Relaxed structures: amorphous Ta49Al37Hf14 oxide

A learned potential made each cell by melting and quenching, and DFT then relaxed it at 0 K.

A cell of the glass, with its volume free (Al12Hf5O68Ta16), relaxed in r2SCAN+rVV10:
101
Lattice="11.0042 0 0 0 11.0042 0 0 0 11.0042" pbc="T T T"
O 6.45 2.108 0.003
Ta 6.736 0.269 0.061
O 1.853 7.263 0.18
Ta 8.382 6.317 0.257
O 2.974 2.513 0.444
O 7.21 4.897 0.352
Al 7.659 3.251 0.497
O 5.762 9.703 0.539
O 0.669 4.825 0.817
O 8.286 10.78 0.938
O 7.562 7.765 1.116
Al 10.053 10.619 1.115
O 3.162 10.674 1.217
O 4.076 8.172 1.355
O 10.336 1.331 1.638
Hf 3.795 1.498 1.814
O 9.234 5.603 1.868
Ta 2.527 7.083 1.938
Ta 5.936 8.22 1.953
O 0.04 9.575 2.064
O 5.809 0.75 2.219
O 3.294 5.47 2.227
O 7.775 2.935 2.29
Ta 10.935 5.06 2.491
O 4.837 3.213 2.603
O 0.659 6.861 2.639
Al 9.242 2.025 2.842
O 5.667 6.804 3.116
O 6.531 9.39 3.232
O 2.584 2.013 3.281
Al 6.398 3.27 3.374
O 2.517 8.339 3.423
O 10.197 3.31 3.499
O 8.419 0.668 3.654
Ta 0.716 9.008 3.741
Hf 3.358 4.048 3.756
O 1.4 4.417 3.76
Ta 6.638 0.209 3.854
O 9.884 8.801 4.393
O 6.233 4.601 4.494
O 10.162 5.581 4.533
O 4.155 10.834 4.486
O 1.272 10.544 4.56
O 6.325 2.016 4.707
O 7.869 7.071 4.808
O 3.603 5.77 4.942
Ta 6.166 6.419 5.013
Hf 2.453 1.121 5.143
O 3.792 2.769 5.393
Hf 0.092 3.799 5.36
Ta 9.768 7.192 5.355
O 0.816 7.531 5.353
O 5.055 7.971 5.533
O 6.347 10.393 5.63
O 0.947 2.127 5.816
Ta 4.281 9.658 5.984
Al 5.359 2.501 6.155
Ta 2.414 6.527 6.181
O 1.362 5.056 6.454
O 9.688 3.661 6.737
O 2.747 8.604 6.662
O 3.281 0.311 6.93
O 6.532 6.075 6.915
O 8.714 10.526 7.058
O 9.516 7.103 7.182
O 5.321 3.819 7.28
O 5.715 1.213 7.406
Ta 6.896 10.47 7.519
O 3.714 6.237 7.591
O 5.054 9.6 7.736
O 0.493 10.095 7.654
O 7.151 8.563 7.824
Al 6.573 4.727 8.095
Al 1.732 8.961 8.102
Al 4.161 1.073 8.354
O 9.707 1.512 8.429
Al 3.958 4.546 8.437
Hf 5.51 7.301 8.45
O 1.254 7.292 8.479
Al 8.602 7.77 8.489
Ta 9.712 3.395 8.59
Ta 10.002 10.633 8.556
O 3.467 2.695 8.702
O 7.938 3.946 8.724
O 10.823 4.879 8.913
O 5.363 5.37 9.221
O 7.393 0 9.319
O 9.411 9.038 9.332
O 7.546 6.772 9.475
O 2.42 9.711 9.507
O 2.464 4.839 9.568
O 0.645 2.584 9.806
O 4.652 0.246 9.896
Ta 0.907 6.094 9.914
O 4.581 8.091 9.906
Al 2.282 3.102 10
O 10.545 0.106 10.471
O 10.113 6.682 10.522
O 9.22 2.94 10.745
Ta 3.799 9.679 10.742
Al 10.589 1.853 10.943

A cell of the glass, with its volume free (Al12Hf4O66Ta16), relaxed in r2SCAN+rVV10:
98
Lattice="10.5959 0 0 0 10.5959 0 0 0 10.5959" pbc="T T T"
O 9.321 5.755 0.222
O 7.235 1.705 0.267
Ta 5.518 2.324 0.294
Ta 1.653 10.532 0.288
O 1.842 4.851 0.421
O 3.918 6.703 0.389
Al 6.946 8.964 0.388
Hf 8.828 2.81 0.725
O 2.564 9.039 0.827
O 10.383 10.208 0.835
O 7.764 7.546 0.952
O 5.245 9.197 0.99
O 3.899 3.343 1.098
Al 0.16 5.366 1.145
O 0.999 6.985 1.214
O 0.053 3.559 1.341
Ta 1.944 3.014 1.376
O 7.545 4.166 1.481
Hf 4.408 5.275 1.683
O 2.021 1.164 1.82
Ta 7.951 5.984 1.899
O 5.32 1.234 1.956
O 7.441 9.893 1.966
O 9.269 1.552 2.224
O 5.978 6.284 2.165
O 9.801 5.978 2.643
Ta 5.329 10.097 2.711
Ta 9.102 10.369 2.733
Al 0.341 7.397 2.812
O 2.045 3.996 3.08
O 10.238 8.919 3.116
O 3.587 6.095 3.248
O 3.566 10.167 3.193
O 5.36 4.19 3.439
O 7.57 5.98 3.921
O 5.409 8.29 3.938
O 1.273 6.775 4.122
O 1.121 1.334 4.211
Al 2.745 0.618 4.336
Hf 5.405 6.28 4.345
O 8.521 0.077 4.464
Ta 2.253 5.28 4.557
O 6.019 10.44 4.597
O 3.86 1.962 4.666
O 9.548 3.589 4.723
O 6.795 2.352 5.148
Ta 5.108 3.245 5.059
O 3.921 4.819 5.4
Ta 8.457 4.962 5.362
Ta 0.25 2.21 5.586
O 1.36 3.829 5.682
O 3.996 7.298 5.662
O 3.069 10.064 5.685
Ta 4.858 9.083 5.763
Ta 7.344 0.654 5.948
O 6.37 5.128 5.909
O 9.608 6.291 5.863
O 9.118 1.638 6.311
O 0.874 0.646 6.606
O 1.807 6.092 6.587
O 6.325 8.105 6.611
O 5.519 0.15 6.864
O 1.041 8.497 7.006
O 5.158 3.131 7.148
O 8.24 4.131 7.101
Al 0.079 7.017 7.14
O 8.128 9.831 7.088
Al 3.202 7.007 7.334
Al 1.247 4.581 7.431
Ta 2.006 10.016 7.501
O 3.04 1.357 7.626
O 3.815 8.748 7.624
O 0.325 2.864 7.673
Al 4.806 1.479 7.802
O 7.217 1.649 7.835
Ta 5.93 4.836 8.002
O 4.576 6.003 7.976
Ta 8.847 2.515 8.103
Ta 7.53 8.363 8.105
O 0.003 5.543 8.246
O 9.247 7.536 8.234
O 2.556 4.043 8.385
Al 2.004 2.445 8.529
O 7.285 6.112 8.573
Al 9.006 5.671 9.073
O 2.454 7.293 9.051
O 0.616 10.157 9.089
O 6.029 8.43 9.392
O 2.935 10.196 9.359
O 8.683 3.864 9.462
O 4.883 1.288 9.561
O 9.463 1.51 9.654
O 5.735 3.955 9.742
O 8.125 9.539 9.736
Al 9.636 10.365 9.818
Hf 4.022 8.546 9.886
O 1.75 1.974 10.193
Al 2.201 6.523 10.586

A cell of the glass, with its volume free (Al12Hf5O68Ta16), relaxed in r2SCAN+rVV10:
101
Lattice="10.9174 0 0 0 10.9174 0 0 0 10.9174" pbc="T T T"
Hf 0.512 0.033 0.422
Ta 4.689 2.793 0.373
Ta 4.656 7.64 0.529
O 2.569 0.098 0.758
O 5.365 0.895 0.764
O 3.062 6.683 0.833
O 8.222 1.669 0.94
O 1.055 2.015 0.926
Al 0.188 3.472 0.899
O 8.335 5.142 0.852
O 9.952 7.324 0.949
O 7.398 9.193 0.884
O 9.602 10.33 0.906
O 6.227 3.414 1.308
O 1.061 4.893 1.308
O 4.701 9.385 1.31
O 5.728 6.536 1.532
O 3.425 2.892 1.69
Ta 8.965 8.637 1.892
Ta 8.002 3.151 1.978
Al 7.293 6.044 2.049
O 9.987 3.446 2.296
Ta 1.967 6.148 2.318
Al 5.192 10.822 2.278
Ta 2.264 1.413 2.473
O 0.796 0.1 2.597
O 1.545 7.893 2.804
O 8.017 7.364 2.855
O 3.767 0.502 3.137
O 6.715 10.866 3.102
O 7.438 4.804 3.267
O 3.509 5.835 3.342
O 9.924 9.188 3.378
O 7.757 2.443 3.729
O 1.334 2.516 3.705
Al 0.02 3.681 3.796
O 0.836 5.273 3.898
Al 10.728 10.578 4.012
Al 1.822 8.522 4.395
O 5.871 7.252 4.462
O 9.435 0.689 4.568
Ta 7.547 0.572 4.682
O 7.657 9.445 4.946
O 5.717 1.481 4.99
O 9.716 3.978 5.044
O 5.284 4.562 5.011
Ta 4.349 6.22 5.002
Ta 7.888 4.345 5.077
O 3.422 8.195 5.087
O 1.103 9.972 5.108
O 0.73 7.565 5.473
Al 0.973 5.866 5.552
O 2.708 5.622 5.904
Ta 6.815 8.153 5.851
Ta 5.06 2.866 6.004
O 7.827 6.024 5.998
O 3.238 2.29 6.072
O 7.073 3.281 6.333
O 7.438 0.389 6.65
Al 0.676 8.938 6.644
O 5.56 9.399 6.692
Al 3.94 8.588 6.801
O 4.873 6.978 6.897
O 0.653 4.978 7.018
O 10.097 9.862 7.003
O 8.044 7.993 7.343
O 9.819 2.213 7.406
O 4.182 4.277 7.501
O 2.314 8.708 7.507
Al 2.435 4.832 7.556
O 5.173 1.923 7.703
O 1.226 0.571 7.795
Al 8.105 6.238 7.873
Ta 6.138 0.293 8.048
Hf 2.955 1.643 7.952
Ta 10.273 0.549 8.113
O 0.08 7.919 8.066
O 6.68 5.373 8.341
O 4.003 10.744 8.277
O 1.819 3.335 8.446
Hf 10.696 3.704 8.357
Al 9.363 8.649 8.359
O 9.368 5.187 8.48
O 2.876 6.216 8.667
Ta 4.919 5.597 8.752
O 7.231 1.257 9.216
O 8.984 10.167 9.17
Ta 1.678 7.85 9.278
O 8.731 7.269 9.484
O 6.035 10.08 9.671
O 5.369 7.167 9.786
O 10.579 1.18 9.856
O 3.733 1.761 9.913
O 0.6 6.45 10.058
O 3.335 8.663 10.075
O 4.673 4.379 10.21
O 0.862 9.346 10.152
O 10.334 3.997 10.357
Hf 4.07 10.578 10.381
Ta 9.707 5.984 10.491
Hf 7.821 10.86 10.749

A cell of the glass, with its volume free (Al12Hf4O66Ta16), relaxed in r2SCAN+rVV10:
98
Lattice="10.5812 0 0 0 10.5812 0 0 0 10.5812" pbc="T T T"
O 7.414 0.144 0.024
Ta 8.494 4.762 0.044
O 1.209 8.099 0.043
O 2.298 0.253 0.095
O 7.932 8.227 0.56
Ta 6.276 9.184 0.612
O 10.302 3.886 0.697
O 9.817 6.377 0.988
O 5.228 4.533 1.086
Hf 1.818 9.531 1.412
O 5.387 7.666 1.545
O 3.728 1.885 1.641
Ta 1.071 4.926 1.609
O 10.211 9.309 1.63
O 2.967 5.77 1.786
O 7.899 5.062 1.949
O 1.724 3.324 2.061
O 3.651 9.342 2.109
O 6.15 10.201 2.302
O 6.546 2.261 2.634
Al 9.104 6.172 2.655
Ta 3.952 7.271 2.74
O 1.249 0.482 2.785
Hf 6.172 4.197 2.85
Al 2.445 1.899 2.912
O 1.94 7.848 2.94
O 9.146 1.316 3.133
O 0.24 5.782 3.224
Ta 10.09 10.247 3.221
Al 4.635 10.175 3.436
Ta 7.304 0.908 3.638
O 5.28 5.989 3.643
O 3.584 0.967 4.035
O 8.548 7.116 3.952
O 8.334 9.702 3.983
O 4.485 8.505 4.209
O 4.706 3.622 4.258
O 2.094 2.98 4.384
O 7.541 4.173 4.432
O 0.118 8.878 4.396
O 2.983 6.282 4.508
Ta 1.19 7.127 4.62
O 5.907 0.011 4.667
Al 3.66 2.353 5.231
Ta 4.536 5.263 5.393
O 7.443 1.665 5.455
Ta 8.643 8.278 5.487
O 0.903 5.459 5.719
O 9.898 2.994 5.789
O 2.301 8.361 5.809
Al 4.1 8.38 5.902
Ta 1.113 3.48 5.961
Ta 7.96 3.557 6.108
O 10.269 7.416 6.183
Al 5.939 0.528 6.356
O 4.899 1.958 6.407
O 3.423 4.076 6.409
O 6.061 4.78 6.493
O 2.045 1.924 6.585
O 4.636 6.874 6.622
O 7.335 7.546 6.599
O 8.951 9.807 6.558
O 4.791 9.706 6.735
O 8.849 5.158 6.757
Al 1.694 8.75 7.387
Ta 10.4 5.883 7.59
O 0.902 10.284 7.603
O 7.026 3.01 7.792
O 1.02 4.274 7.783
Al 9.741 10.513 7.923
Hf 4.985 3.251 7.993
O 6.41 0.329 8.064
Al 1.884 1.115 8.141
Hf 6.224 6.701 8.114
O 1.412 7.097 8.07
O 9.017 1.457 8.279
O 3.592 0.864 8.489
O 3.095 8.867 8.494
Al 4.715 9.836 8.534
O 4.934 5.133 8.831
O 9.561 7.189 8.826
O 9.799 4.753 9.143
O 5.877 8.374 9.167
Ta 7.437 1.485 9.299
O 1.011 2.057 9.267
Al 0.654 3.697 9.536
O 7.371 5.783 9.526
Al 2.413 7.547 9.456
O 9.702 9.728 9.487
O 3.467 3.262 9.634
O 5.58 2.173 9.693
O 3.764 6.851 10.181
O 1.768 5.002 10.309
Ta 3.848 1.422 10.442
O 7.893 3.044 10.448
Ta 9.707 8.158 10.415
O 4.853 10.278 10.351
Ta 3.862 5.005 10.506

A cell of the glass, with its volume free (Al12Hf5O68Ta16), relaxed in r2SCAN+rVV10:
101
Lattice="10.6793 0 0 0 10.6793 0 0 0 10.6793" pbc="T T T"
O 3.328 0.648 0.043
O 0.125 2.293 0.046
Al 1.639 1.32 0.125
Ta 9.075 7.22 0.137
O 7.593 1.459 0.163
Ta 9.918 3.901 0.412
O 7.491 6.396 0.48
O 0.647 10.501 0.462
Al 5.389 9.308 0.808
O 8.165 3.785 0.96
O 5.324 4.265 1.055
O 10.181 5.755 1.097
Al 5.821 6.059 1.175
O 7.171 9.789 1.265
Hf 6.595 2.637 1.551
Al 3.704 3.455 1.591
O 5.671 7.778 1.622
O 3.139 6.571 1.696
O 9.977 8.177 1.681
O 2.091 1.859 1.991
Ta 0.209 9.768 2.056
O 4.572 2.028 2.258
O 10.64 3.698 2.289
O 4.796 9.95 2.412
O 9.48 0.14 2.632
O 2.025 9.891 2.69
Al 7.762 10.432 2.771
Ta 3.47 0.458 2.876
O 2.823 4.289 2.905
O 7.123 1.369 3.016
O 5.393 5.961 3.121
Hf 10.205 5.637 3.201
O 8.33 5.942 3.273
O 6.722 3.716 3.351
Ta 1.34 2.886 3.563
Ta 3.081 6.212 3.609
O 1.31 6.743 3.573
Hf 5.774 8.099 3.647
O 7.362 9.187 3.875
Al 6.891 5.363 4.102
O 0.685 1.26 4.214
O 3.787 7.874 4.306
O 0.436 4.261 4.59
O 3.531 0.116 4.725
O 8.909 2.057 4.761
O 10.359 9.469 4.775
Ta 7.004 2.475 4.853
O 2.681 2.691 4.927
O 6.411 6.797 5.162
O 6.205 0.886 5.295
O 10.147 6.406 5.302
Ta 9.928 0.702 5.462
O 5.244 3.275 5.494
O 7.581 4.466 5.55
O 2.944 5.417 5.515
O 5.511 9.156 5.761
Ta 0.129 8.059 5.93
O 1.881 8.722 6.013
Ta 3.612 9.404 6.072
Al 0.559 5.038 6.182
Ta 3.671 3.514 6.37
O 8.479 10.496 6.385
Al 6.663 10.412 6.519
O 10.599 1.518 6.989
O 7.618 2.533 6.982
Hf 6.04 7.363 6.992
O 9.944 4.365 7.142
O 1.651 3.805 7.173
O 1.15 6.459 7.214
O 3.998 7.665 7.167
Al 3.018 6.197 7.27
Ta 8.071 4.43 7.412
O 4.43 5.04 7.478
O 10.04 8.628 7.477
O 7.036 8.947 7.649
O 7.415 6.163 7.687
O 3.641 10.399 7.654
O 6.053 0.831 7.912
O 3.976 2.526 7.999
Al 8.669 9.503 8.103
Ta 0.414 2.834 8.405
O 6.671 3.967 8.837
O 8.424 0.401 8.879
Ta 7.234 2.036 8.921
O 1.696 1.631 8.99
O 2.696 5.889 9.028
O 9.049 3.14 9.052
Al 0.796 6.186 9.062
Ta 4.361 0.784 9.158
O 9.678 6.435 9.256
Hf 4.58 4.222 9.487
O 0.519 4.475 9.566
O 8.59 8.885 9.882
O 5.455 2.254 10.009
O 5.749 10.284 10.007
O 4.859 6.157 10.242
O 1.256 7.457 10.245
Al 7.657 10.389 10.395
O 3.101 3.559 10.645
Ta 3.099 7.127 10.595
O 3.86 8.771 10.609

A cell of the glass, with its volume free (Al12Hf4O66Ta16), relaxed in r2SCAN+rVV10:
98
Lattice="10.9368 0 0 0 10.9368 0 0 0 10.9368" pbc="T T T"
O 2.007 5.956 0.131
O 2.995 0.753 0.332
O 5.555 10.787 0.404
Ta 9.854 0.882 0.555
O 7.802 9.052 0.624
O 7.255 3.929 0.695
O 2.588 8.617 0.787
O 10.554 7.517 1.008
O 10.185 5.011 1.113
O 0.13 2.143 1.23
O 4.824 5.07 1.168
Al 8.397 5.174 1.195
O 5.462 2.358 1.278
O 8.308 1.676 1.438
Al 0.761 6.077 1.362
Ta 4.349 0.672 1.644
O 7.411 6.453 1.955
O 9.874 10.663 2.119
O 1.402 4.408 2.264
O 4.51 7.444 2.286
Ta 7.034 2.708 2.385
Ta 10.658 3.553 2.448
Ta 5.688 6.061 2.597
O 4.002 10.099 2.702
O 8.636 4.094 2.757
Ta 2.925 8.548 2.788
O 3.455 1.818 2.895
O 1.648 6.796 2.851
O 6.23 0.836 3.063
O 1.289 9.564 3.18
O 6.023 4.128 3.308
Ta 10.55 10.13 3.794
O 10.261 2.394 3.883
O 3.563 4.717 4.084
O 10.712 4.958 4.068
Al 3.287 2.928 4.157
Ta 1.672 5.336 4.162
O 7.71 2.435 4.358
O 5.727 6.293 4.52
O 10.012 8.51 4.48
O 3.378 8.202 4.568
Ta 7.152 0.708 4.698
O 8.714 10.729 4.661
O 1.672 3.262 4.769
Hf 8.812 4.299 4.973
O 0.432 0.407 5.104
O 8.609 6.166 5.337
Al 0.283 2.289 5.393
O 4.489 2.643 5.448
Ta 5.348 4.643 5.422
O 1.655 6.175 5.821
Al 9.192 7.7 5.813
O 7.017 4.15 6.022
O 6.017 0.367 6.145
Al 3.529 8.893 6.136
O 3.386 10.734 6.056
O 10.043 3.39 6.308
Al 4.477 1.156 6.468
O 7.995 8.851 6.634
O 1.882 8.78 6.808
Hf 1.472 10.862 6.847
O 4.65 5.318 6.942
O 0.946 1.927 7.06
O 10.37 7.499 7.085
O 4.821 8.244 7.127
O 8.241 1.172 7.471
Ta 1.14 6.902 7.542
Al 6.497 8.413 7.53
O 10.638 10.291 7.754
O 6.742 6.788 8.043
Hf 8.676 10.196 8.032
O 3.896 1.532 8.055
Hf 10.832 3.37 8.265
O 0.467 5.231 8.25
Al 4.789 6.493 8.3
O 2.926 6.576 8.362
O 8.41 4.053 8.546
O 6.839 9.547 8.848
O 1.922 10.796 8.863
Ta 7.978 2.219 9.016
Al 7.432 5.494 8.966
O 1.189 8.085 9.291
Al 0.493 9.693 9.287
O 5.779 5.004 9.382
O 9.554 8.786 9.405
O 1.302 2.668 9.481
Ta 2.761 1.572 9.557
O 6.275 2.363 9.623
O 9.746 2.317 9.832
O 4.638 7.362 9.923
O 8.266 0.343 10.005
O 3.696 3.144 10.26
Ta 2.805 7.42 10.297
O 8.334 6.161 10.407
Al 6.888 10.154 10.523
O 0.001 10.587 10.664
Ta 5.309 3.814 10.793
Ta 9.061 7.87 10.934
